Relaxed crystal structures

Na4IBr3 (Pm-3m), relaxed in r2SCAN:
{"group": "Pm-3m", "cell": {"a": 6.098}, "sites": [["I", "1a", 0, 0, 0], ["Br", "3c", 0, 0.5, 0.5], ["Na", "1b", 0.5, 0.5, 0.5], ["Na", "3d", 0.5, 0, 0]]}

Na3AgCl4 (Pm-3m), relaxed in r2SCAN:
{"group": "Pm-3m", "cell": {"a": 5.586}, "sites": [["Ag", "1a", 0, 0, 0], ["Na", "3c", 0, 0.5, 0.5], ["Cl", "1b", 0.5, 0.5, 0.5], ["Cl", "3d", 0.5, 0, 0]]}

Na5Br4Cl (R-3m), relaxed in r2SCAN:
{"group": "R-3m", "cell": {"a": 4.158, "c": 50.918}, "sites": [["Na", "3a", 0, 0, 0], ["Na", "6c", 0, 0, 0.1973], ["Na", "6c", 0, 0, 0.4014], ["Cl", "3b", 0, 0, 0.5], ["Br", "6c", 0, 0, 0.102], ["Br", "6c", 0, 0, 0.2993]]}

Na5Br2Cl3 (R-3m), relaxed in r2SCAN:
{"group": "R-3m", "cell": {"a": 4.063, "c": 49.721}, "sites": [["Na", "3a", 0, 0, 0], ["Na", "6c", 0, 0, 0.1986], ["Na", "6c", 0, 0, 0.4043], ["Cl", "3b", 0, 0, 0.5], ["Cl", "6c", 0, 0, 0.1029], ["Br", "6c", 0, 0, 0.2979]]}

RbNaI2 (R-3m), relaxed in r2SCAN:
{"group": "R-3m", "cell": {"a": 4.851, "c": 24.462}, "sites": [["Na", "3a", 0, 0, 0], ["Rb", "3b", 0, 0, 0.5], ["I", "6c", 0, 0, 0.2616]]}
